Relaxed surfaces of SeS4Zn5 (I-4)

Miller indices refer to the conventional cell with roughly a = 8.7 Å, c = 5.5 Å. A slab's termination, or an adsorbate's site, needn't be the most stable one. Unless it was free, the lattice is the bulk crystal's, which may come from another functional.

A (210) slab (24 S, 6 Se and 30 Zn atoms), relaxed in r2SCAN:
60
Lattice="5.4432 0 0 0 19.2454 0 0 0 23.6807" pbc="T T F"
Se 2.699 5.779 6.77
S 2.715 1.934 6.907
S 2.722 9.654 6.941
S 2.735 13.477 6.924
S 2.707 17.268 6.92
Zn 3.702 19.223 7.427
Zn 3.832 3.813 7.469
Zn 3.814 7.753 7.462
Zn 3.771 11.563 7.513
Zn 3.793 15.384 7.512
Zn 1.418 5.784 8.845
Zn 1.396 13.462 8.81
Zn 1.487 1.99 8.863
Zn 1.441 9.628 8.866
Zn 1.485 17.252 8.88
S 0.083 3.862 8.991
S 0.084 7.714 8.965
S 0.082 11.533 8.973
S 0.079 15.386 9
Se 0.078 19.243 8.975
S 2.786 5.756 10.795
Zn 4.109 7.69 10.849
S 2.793 9.626 10.827
S 2.782 1.946 10.851
Zn 4.158 3.853 10.914
Zn 4.217 11.489 10.929
Se 2.787 13.47 10.859
S 2.786 17.315 10.873
Zn 4.098 0.007 10.975
Zn 4.21 15.452 10.961
Zn 1.376 1.918 12.705
Zn 1.489 5.718 12.72
S 0.065 3.855 12.808
Se 0.066 7.7 12.821
Zn 1.495 9.681 12.752
Zn 1.388 13.48 12.832
Zn 1.436 17.317 12.766
S 0.061 19.224 12.83
S 0.071 11.544 12.854
S 0.065 15.414 12.885
Se 2.799 1.927 14.706
S 2.801 5.784 14.68
S 2.803 9.637 14.707
S 2.805 13.456 14.716
S 2.804 17.308 14.689
Zn 4.207 3.918 14.801
Zn 4.162 11.542 14.815
Zn 4.14 15.386 14.836
Zn 4.208 19.18 14.818
Zn 4.118 7.708 14.87
Zn 1.072 5.786 16.168
Zn 1.049 9.607 16.168
Zn 1.093 13.417 16.218
Zn 1.11 17.357 16.212
Zn 0.98 1.947 16.253
S 0 11.516 16.739
S 5.428 3.902 16.761
S 0.013 7.693 16.756
S 5.437 19.236 16.774
Se 5.421 15.391 16.911

A (132) slab (24 S, 6 Se and 30 Zn atoms), relaxed in r2SCAN with the first 20 atoms held:
60
Lattice="6.6668 0 0 -2.2226 15.7136 0 0 0 23.7005" pbc="T T F"
Zn 1.075 3.944 10.819
S 5.546 3.159 10.883
S 1.095 6.281 10.902
Zn 3.323 6.991 10.883
Se 3.333 9.428 10.89
Zn -1.036 10.242 10.903
S -1.096 12.574 10.878
Zn 1.111 13.356 10.89
S 1.121 15.698 10.898
Zn 5.526 0.822 10.957
Zn 4.408 13.372 12.743
Zn 2.212 0.705 12.807
Se 2.222 3.143 12.815
Zn 4.52 3.957 12.827
S 4.459 6.289 12.802
Zn 0 7.071 12.815
S 0.01 9.413 12.823
S 2.213 12.587 12.808
S 4.428 15.709 12.826
Zn 2.192 10.25 12.882
Se 1.035 6.352 6.827
S 3.25 0.033 6.936
S 5.471 3.199 6.942
S 3.315 9.472 6.926
S -1.139 12.575 6.953
Zn 5.207 1.021 7.423
Zn 0.811 4.082 7.467
Zn 3.102 7.301 7.497
Zn -1.387 10.405 7.503
Zn 0.812 13.573 7.502
Zn 2.219 10.217 8.823
Zn 2.313 0.791 8.915
Zn 4.462 3.92 8.901
Zn 0.025 7.064 8.934
Zn 4.464 13.255 8.89
S 2.25 3.136 8.962
S 4.477 6.262 8.991
S 0.029 9.414 8.986
S 2.227 12.554 8.978
Se -2.207 15.695 8.977
S 5.579 3.126 14.735
S 1.131 6.271 14.708
S 3.346 9.403 14.736
Se -1.09 12.556 14.727
S 1.142 15.705 14.724
Zn 5.577 0.779 14.797
Zn 3.35 7.05 14.77
Zn -1.09 10.116 14.804
Zn 1.207 13.37 14.81
Zn 1.105 3.933 14.881
Zn 1.921 0.981 16.192
Zn 4.134 4.072 16.22
Zn -0.232 7.286 16.221
Zn 1.947 10.432 16.218
Zn 4.112 13.612 16.28
S 6.599 0.079 16.756
S 2.16 3.145 16.782
S -0.018 9.461 16.751
S 2.163 12.609 16.776
Se 4.364 6.338 16.876

A (310) slab (32 S, 8 Se and 40 Zn atoms), relaxed in r2SCAN with the first 30 atoms held:
80
Lattice="10.8863 0 0 2.7216 13.6086 0 0 0 24.8269" pbc="T T F"
Zn 4.026 11.172 10.568
Zn 9.47 11.172 10.568
S 2.722 9.252 10.802
S 8.166 9.252 10.802
Zn 4.138 7.406 11.041
Zn 9.581 7.406 11.041
Se 2.722 5.443 11.327
Se 8.165 5.443 11.327
Zn 4.138 3.48 11.612
Zn 9.581 3.48 11.612
S 2.722 1.635 11.851
S 8.166 1.635 11.851
Zn 6.748 13.324 12.085
Zn 12.191 13.324 12.085
S 5.442 11.411 12.413
S 10.886 11.411 12.413
Zn 6.804 9.526 12.687
Zn 12.247 9.526 12.687
S 5.442 7.641 12.961
S 10.886 7.641 12.961
Zn 1.305 5.728 13.289
Zn 6.748 5.728 13.289
S 5.444 3.809 13.524
S 10.887 3.809 13.524
Zn 1.417 1.963 13.763
Zn 6.86 1.963 13.763
Se 0 0 14.048
Se 5.443 0 14.048
Zn 4.138 11.646 14.333
Zn 9.581 11.646 14.333
S 2.707 8.755 6.809
S 8.019 4.783 7.37
S 2.663 4.878 7.417
Zn 3.577 6.954 7.612
S 2.647 1.118 7.992
S 8.034 1.064 7.967
Zn 9.526 6.131 8.047
Zn 9.123 2.967 8.263
Zn 3.696 3.081 8.257
Se 5.261 10.941 8.414
Se 10.689 10.863 8.47
Zn 12.501 9.278 8.645
Zn 6.461 12.926 8.789
Zn 11.857 12.863 8.754
S 5.443 7.087 9.1
S 10.993 7.17 9.196
Zn 1.391 5.173 9.301
Zn 6.731 5.172 9.339
Zn 6.445 9.148 9.3
S 5.462 3.256 9.704
S 10.886 3.277 9.677
Zn 1.367 1.354 9.898
Zn 6.822 1.354 9.916
S 2.707 13.096 10.233
S 8.173 13.099 10.275
S 8.196 9.753 14.54
S 2.722 9.776 14.569
Zn 4.07 7.908 14.9
Zn 9.545 7.867 14.916
S 8.166 5.938 15.139
S 2.744 5.968 15.124
Zn 4.052 4.056 15.428
Zn 9.595 4.045 15.458
Zn 3.611 0.119 15.579
S 8.292 2.069 15.604
S 2.687 2.196 15.737
Zn 6.509 10.039 16.023
Zn 11.893 10.016 16.076
S 5.322 11.91 16.329
S 10.769 11.927 16.292
Zn 12.417 13.518 16.278
Zn 11.906 6.117 16.615
Zn 6.446 6.252 16.601
Zn 6.84 3.102 16.775
Se 10.77 8.145 16.998
Se 5.303 8.24 16.996
Zn 0.809 2.248 17.23
S 10.8 4.33 17.384
S 5.305 4.426 17.426
S 10.856 0.444 18.065
